Relaxed surfaces of BaGa2O4 (P21)

Miller indices refer to the conventional cell with roughly a = 5.4 Å, b = 9.2 Å, c = 8.9 Å, beta = 92.0°. A slab's termination, or an adsorbate's site, needn't be the most stable one. Unless it was free, the lattice is the bulk crystal's, which may come from another functional.

A (001) slab (8 Ba, 16 Ga and 32 O atoms), relaxed in r2SCAN with the first 28 atoms held:
56
Lattice="5.3876 0 0 0 9.2573 0 0 0 32.0879" pbc="T T F"
O 4.935 1.869 12.313
Ga 3.78 6.161 12.485
Ga 1.341 1.472 12.551
O 4.764 7.703 12.686
O 2.202 3.01 13.13
O 2.07 6.246 13.123
O 4.722 4.745 13.187
Ga 4.027 3.048 13.385
Ga 0.989 7.64 13.595
O 1.716 0.061 13.655
O 4.547 2.567 15.093
Ba 1.14 4.577 15.21
Ba 3.898 9.206 15.208
O 0.49 7.196 15.325
Ga 4.049 3.011 16.823
O 3.321 4.69 16.763
Ga 1.01 7.676 17.033
O 0.315 0.117 17.231
O 2.967 1.617 17.295
O 2.835 7.639 17.288
O 0.273 3.074 17.732
Ga 1.257 1.532 17.933
Ga 3.696 6.101 17.867
O 0.103 6.497 18.105
Ba 3.962 9.242 19.387
O 3.206 5.637 19.584
O 1.481 1.009 19.697
Ba 0.725 4.613 19.894
O 3.642 4.777 7.873
O 0.647 0.156 8.311
Ga 4.248 3.202 8.339
Ga 1.398 7.831 8.536
O 3.287 1.745 8.556
O 3.15 7.69 8.649
O 0.515 3.054 9.01
Ga 4.002 6.123 9.02
Ga 1.558 1.557 9.061
O 0.406 6.547 9.251
Ba 4.298 0.059 10.499
O 3.597 5.548 10.737
O 1.768 0.951 10.824
Ba 1.077 4.633 11.056
Ga 3.472 6.15 21.343
Ga 1.005 1.421 21.438
O 4.543 1.675 21.389
O 4.508 7.669 21.465
O 1.832 2.986 21.98
O 4.398 4.684 21.988
O 1.787 6.184 22.043
Ga 3.652 3.016 22.359
Ga 0.675 7.553 22.543
O 1.427 0.007 22.554
Ba 3.836 0.079 23.753
Ba 0.619 4.592 24.013
O 4.112 2.678 24.087
O 5.381 7.156 24.175

A (001) slab (8 Ba, 16 Ga and 32 O atoms), relaxed in r2SCAN:
56
Lattice="5.3876 0 0 0 9.2573 0 0 0 34.0327" pbc="T T F"
Ba 4.291 0.142 8.104
O 1.875 0.647 8.326
Ga 1.44 1.404 9.916
O 4.965 1.691 9.855
O 4.907 7.671 9.992
Ga 3.96 6.204 10.4
O 4.789 4.666 10.456
O 2.274 2.888 10.618
O 2.23 6.33 10.668
Ga 4.079 2.998 10.769
Ga 1.078 7.696 11.051
O 1.708 0.108 11.25
O 4.62 2.666 12.513
Ba 1.245 4.475 12.507
Ba 3.961 0.09 12.613
O 0.371 7.134 12.679
O 3.323 4.73 14.148
Ga 4.087 3.076 14.237
Ga 0.977 7.67 14.372
O 0.348 0.139 14.6
O 2.803 7.659 14.606
O 2.998 1.672 14.671
O 0.305 3.098 15.145
Ga 3.669 6.15 15.244
Ga 1.29 1.551 15.314
O 0.063 6.575 15.523
Ba 3.991 0.018 16.756
O 3.168 5.665 16.955
O 1.52 1.037 17.078
Ba 0.696 4.646 17.276
O 4.625 1.946 18.51
Ga 3.397 6.18 18.718
Ga 1.018 1.521 18.789
O 4.382 7.727 18.888
O 1.884 3.03 19.426
O 4.339 4.768 19.433
O 1.689 6.3 19.361
Ga 3.71 3.041 19.66
Ga 0.6 7.705 19.796
O 1.364 0.101 19.885
O 4.316 2.505 21.354
Ba 0.726 4.718 21.42
O 0.067 7.295 21.52
Ba 3.442 9.104 21.526
O 2.979 4.736 22.782
Ga 3.609 3.067 22.982
Ga 0.608 7.627 23.264
O 2.457 1.702 23.365
O 2.413 7.516 23.415
O 5.286 0.037 23.577
Ga 0.727 1.576 23.632
O 5.168 3.043 24.04
Ga 3.247 6.033 24.117
O 5.11 6.32 24.178
O 2.812 5.276 25.706
Ba 0.397 4.771 25.929

A (011) slab (8 Ba, 16 Ga and 32 O atoms), relaxed in r2SCAN with the first 24 atoms held:
56
Lattice="5.3876 0 0 -0.3502 12.816 0 0 0 27.9094" pbc="T T F"
O 1.832 0.768 11.609
O 2.835 10.021 11.686
O 2.202 3.801 11.883
Ga 4.027 4.005 12.041
O 4.935 2.412 12.082
Ba 3.962 12.63 12.093
Ba 1.14 6.372 12.302
Ga 1.341 2.29 12.528
O 0.103 9.76 13.065
Ga 3.696 9.31 13.168
O 3.321 7.527 13.346
O 4.547 4.839 13.607
O 1.716 2.034 14.302
Ga 4.049 6.356 14.55
O 4.764 0.197 14.719
O 3.206 10.162 14.728
O 0.273 7.03 15.163
Ga 0.989 0.78 15.419
Ba 3.898 3.026 15.501
Ga 3.43 11.76 15.64
Ba 0.725 9.637 15.66
O 2.967 5.676 15.855
O 1.72 12.263 16.042
Ga 1.257 6.055 16.375
O 1.85 9.11 8.246
O 4.977 6.953 8.311
O 3.657 2.951 8.689
Ba 4.046 9.938 8.819
O 0.572 1.05 8.885
Ga 4.17 1.302 8.878
Ga 1.144 7.704 9.029
Ba 1.209 3.663 9.206
O 2.957 12.591 9.302
Ga 3.963 6.174 9.518
O 2.187 6.222 9.607
Ga 1.231 12.773 9.966
O 0.335 11.258 10.446
O 4.752 5.091 10.712
O 0.382 8.283 10.651
Ga 1.006 9.842 11.465
O 0.339 4.52 16.787
O 0.404 1.626 17.002
O 4.359 11.17 17.136
O 4.58 8.214 17.465
Ga 0.996 3.155 17.862
O 2.814 3.286 18.04
O 1.418 6.786 18.18
Ga 3.772 9.731 18.182
O 1.957 9.756 18.165
Ba 3.963 5.797 18.43
Ga 0.698 8.468 18.607
Ba 0.767 12.201 18.815
Ga 3.898 2.113 19.004
O 3.438 0.497 19.37
O -0.083 3.194 19.353
O 4.99 9.61 19.618

A (010) slab (8 Ba, 16 Ga and 32 O atoms), relaxed in r2SCAN with the first 28 atoms held:
56
Lattice="5.3876 0 0 -0.3502 8.8629 0 0 0 32.8115" pbc="T T F"
O 0.273 6.955 12.529
O 2.202 2.352 12.592
Ga 4.027 2.608 12.555
Ga 4.049 6.045 12.592
O 4.547 4.316 13.035
O 4.935 1.536 13.734
O 2.967 6.518 13.985
Ga 1.341 1.773 14.13
Ga 1.257 7.156 14.071
O 1.832 0.056 14.594
O 1.716 2.878 15.542
O 0.315 6.454 15.486
Ba 3.962 8.61 15.618
Ba 3.898 4.43 15.654
O 4.764 1.908 17.157
Ga 0.989 2.818 17.22
Ga 1.01 6.255 17.184
O 2.835 6.511 17.221
O 0.49 4.547 17.664
O 0.103 7.327 18.363
O 2.07 2.345 18.614
Ga 3.78 1.707 18.699
Ga 3.696 7.09 18.759
O 3.206 8.807 19.222
O 4.722 2.409 20.115
Ba 1.075 0.253 20.247
O 3.321 5.985 20.17
Ba 1.14 4.433 20.283
O 4.769 1.716 7.964
O 2.836 6.632 7.982
Ga 0.708 2.805 8.312
O 0.52 4.564 8.311
Ga 1.164 6.216 8.264
O 0.13 7.259 9.261
O 2.042 2.33 9.401
Ga 3.728 1.616 9.455
Ga 3.69 7.142 9.51
O 3.219 8.797 10.183
O 4.694 2.466 10.821
O 3.303 5.989 10.917
Ba 1.029 0.259 11.066
Ba 1.193 4.442 11.199
O 2.2 2.318 21.792
Ga 4.006 2.626 21.803
O 0.222 7.014 21.789
Ga 4.018 6.078 21.865
O 4.557 4.345 22.235
O 4.935 1.67 23.073
O 2.917 6.6 23.216
Ga 1.417 1.875 23.449
Ga 1.177 7.139 23.389
O 1.794 0.09 23.83
Ba 3.974 8.555 24.602
O 0.144 6.521 24.739
O 1.656 3.055 24.771
Ba 4.701 4.187 24.81
